Relaxed structures from a DFT study of a free-standing (101) film of 5 cation layers cut from tetragonal (P42/nmc) HfO2; indexed on a 3.6 × 3.6 × 5.2 Å cell, with 4 HF taken up on each face per 45 Å² cell

They can include metastable forms, forms that only their symmetry keeps from distorting, and reference structures, such as a clean host or a free molecule. Many lattices were held, and may come from another functional. Learned potentials proposed many of the starting structures, and made any amorphous part.

A film (8 F, 8 H, 20 Hf and 40 O atoms), relaxed in r2SCAN+rVV10:
76
Lattice="7.1306 0 0 3.5653 6.2695 0 0 0 31.4" pbc="T T F"
H 6.808 4.151 6.982
H 2.764 3.508 7.197
H 4.184 2.798 7.363
F 5.303 1.578 7.549
O 7.588 4.026 7.535
H 7.749 3.052 7.563
O 3.638 3.586 7.597
F 1.295 1.578 7.985
F 3.449 0.145 8.743
F 10.237 5.939 8.78
O 5.591 3.493 9.315
Hf 5.47 1.347 9.52
O 8.945 3.563 9.699
Hf 3.786 4.269 9.795
Hf 7.236 4.603 9.813
Hf 1.899 1.46 9.888
O 3.773 2.162 10.352
O 7.126 1.74 10.52
O 5.316 5.748 10.511
O 8.561 5.983 10.724
O 6.983 4.202 11.784
O 3.549 4.365 11.8
O 1.904 1.611 12.098
O 5.372 1.596 12.479
Hf 7.215 2.402 12.747
Hf 5.386 5.58 12.652
Hf 8.943 5.698 12.734
Hf 3.631 2.516 12.814
O 7.221 0.176 13.326
O 3.54 0.093 13.354
O 8.897 3.769 13.582
O 5.248 3.828 13.661
O 3.545 2.295 14.814
O 7.139 2.334 14.802
O 8.915 5.906 15.073
O 5.371 5.896 15.185
Hf 7.145 0.448 15.693
Hf 3.575 0.456 15.739
Hf 5.329 3.63 15.692
Hf 8.897 3.636 15.657
O 3.545 4.466 16.183
O 7.118 4.451 16.323
O 5.348 1.749 16.595
O 1.823 1.794 16.58
O 7.256 0.248 17.722
O 3.585 0.319 17.818
O 8.939 4.014 18.027
O 5.247 3.907 18.068
Hf 1.716 1.561 18.577
Hf 5.255 1.694 18.648
Hf 7.092 4.652 18.652
Hf 3.523 4.781 18.751
O 7.108 2.489 18.9
O 3.435 2.483 19.298
O 5.367 5.987 19.599
O 9.084 6.171 19.615
O 7.497 4.371 20.659
O 5.353 2.367 20.867
O 3.597 4.613 20.892
O 1.571 1.924 21.041
Hf 3.447 2.628 21.505
Hf 8.81 5.753 21.58
Hf 5.124 6.095 21.603
O 3.536 0.527 21.688
Hf 7.008 2.746 21.875
O 6.882 0.602 22.085
F 5.824 4.431 22.614
F 9.028 3.938 22.652
F 4.066 2.514 23.403
O 1.713 0.514 23.795
H 4.736 1.032 23.831
F 7.174 2.515 23.847
O 4.883 0.057 23.859
H 1.165 1.3 24.031
H 2.586 0.59 24.197
H 9.222 6.189 24.418

A film (8 F, 8 H, 20 Hf and 40 O atoms), relaxed in r2SCAN+rVV10:
76
Lattice="7.1306 0 0 3.5653 6.2695 0 0 0 31.3" pbc="T T F"
H 8.212 4.712 6.99
H 4.286 2.794 7.261
H 7.66 3.283 7.29
F 5.411 1.514 7.441
H 2.734 2.753 7.409
O 7.484 4.235 7.41
O 3.51 3.33 7.541
F 1.375 1.642 7.861
F 3.501 0.222 8.656
F 10.207 5.883 8.653
O 5.608 3.465 9.177
Hf 5.466 1.335 9.417
O 8.925 3.562 9.636
Hf 3.792 4.239 9.671
Hf 7.214 4.628 9.706
Hf 1.908 1.472 9.797
O 3.79 2.177 10.294
O 7.128 1.662 10.427
O 5.333 5.738 10.354
O 8.524 5.987 10.653
O 6.893 4.139 11.649
O 3.555 4.403 11.671
O 1.935 1.583 11.991
O 5.374 1.602 12.431
Hf 5.406 5.569 12.511
Hf 7.247 2.379 12.64
Hf 3.642 2.561 12.703
Hf 8.981 5.724 12.656
O 0.133 0.192 13.232
O 3.546 0.01 13.285
O 8.893 3.771 13.442
O 5.167 3.871 13.588
O 3.481 2.279 14.692
O 7.123 2.357 14.686
O 8.954 5.907 14.961
O 5.373 5.886 15.165
Hf 8.921 3.629 15.539
Hf 3.6 0.448 15.625
Hf 7.166 0.478 15.611
Hf 5.354 3.664 15.612
O 3.545 4.449 16.135
O 7.158 4.456 16.213
O 1.773 1.802 16.48
O 5.33 1.766 16.476
O 7.197 0.277 17.64
O 3.581 0.325 17.697
O 5.279 3.924 17.96
O 8.945 3.977 17.958
Hf 1.724 1.592 18.482
Hf 5.279 1.68 18.538
Hf 7.12 4.674 18.567
Hf 3.54 4.775 18.627
O 7.108 2.499 18.832
O 3.463 2.474 19.189
O 5.363 6.006 19.483
O 9.034 6.142 19.499
O 7.467 4.385 20.58
O 5.355 2.329 20.777
O 3.601 4.61 20.766
O 1.585 1.935 20.937
Hf 3.456 2.634 21.404
Hf 8.812 5.763 21.477
Hf 5.138 6.086 21.491
O 3.534 0.527 21.599
Hf 7.013 2.74 21.767
O 6.9 0.592 21.968
F 9.036 3.956 22.546
F 5.789 4.408 22.511
F 4.041 2.511 23.312
O 1.718 0.504 23.692
H 4.738 1.047 23.733
F 7.178 2.511 23.735
O 4.904 0.074 23.755
H 1.17 1.29 23.923
H 2.595 0.598 24.08
H 9.248 6.217 24.31

A film (8 F, 8 H, 20 Hf and 40 O atoms), relaxed in r2SCAN+rVV10:
76
Lattice="7.1306 0 0 3.5653 6.2695 0 0 0 32.7" pbc="T T F"
O 7.329 5.789 6.979
H 6.51 6.266 7.183
H 4.428 0.068 7.428
H 7.357 4.436 7.751
H 8.048 2.978 7.979
F 2.07 1.331 8.326
O 7.434 3.622 8.362
F 5.152 1.047 8.874
F 4.092 5.835 9.46
F 6.852 5.723 9.795
O 2.316 3.264 10.125
Hf 2.056 1.093 10.283
O 5.511 3.416 10.515
Hf 7.591 3.968 10.555
Hf 5.51 1.333 10.761
O 7.449 1.889 10.814
Hf 3.831 4.404 10.873
O 9.124 5.59 11.313
O 3.635 1.583 11.48
O 5.076 5.879 11.786
O 7.54 3.968 12.576
O 3.491 4.045 12.867
O 5.695 1.525 12.964
Hf 8.998 5.383 13.45
O 1.832 1.586 13.603
Hf 3.81 2.139 13.647
Hf 5.32 5.723 13.782
O 3.723 0.014 13.92
Hf 7.246 2.507 13.989
O 5.541 3.772 14.516
O 10.581 6.253 14.505
O 8.647 3.939 14.87
O 3.919 2.083 15.655
O 5.496 6.044 16.029
O 7.047 2.277 16.053
Hf 5.296 3.534 16.584
O 8.813 5.975 16.591
Hf 7.188 0.3 16.713
Hf 8.712 3.861 16.898
O 3.571 4.43 16.985
Hf 3.539 0.615 17.066
O 6.862 4.52 17.574
O 1.975 1.98 17.686
O 5.045 2.007 17.922
O 0.251 0.234 18.726
O 8.887 4.305 19.106
O 3.452 0.441 19.165
O 5.099 4.079 19.568
Hf 1.619 1.657 19.675
Hf 5.042 1.969 19.948
Hf 6.999 4.733 19.855
O 7.027 2.581 20.002
Hf 3.404 5.016 20.105
O 3.176 2.71 20.596
O 1.526 0.015 20.91
O 5.521 0.17 20.864
O 7.417 4.543 21.845
O 5.211 2.62 22.11
O 3.452 4.838 22.241
O 1.397 2.161 22.486
Hf 3.287 2.847 22.79
Hf 8.654 5.978 22.825
Hf 1.362 0.095 22.909
O 3.385 0.745 22.896
Hf 6.837 2.985 23.206
O 6.668 0.845 23.424
F 5.752 4.712 23.87
F 8.837 4.217 23.959
F 3.977 2.759 24.658
O 4.621 0.252 25.138
O 1.565 0.707 25.109
H 4.584 1.235 25.131
F 7.033 2.75 25.173
H 1.056 1.51 25.367
H 2.445 0.709 25.508
H 5.351 0.011 25.721
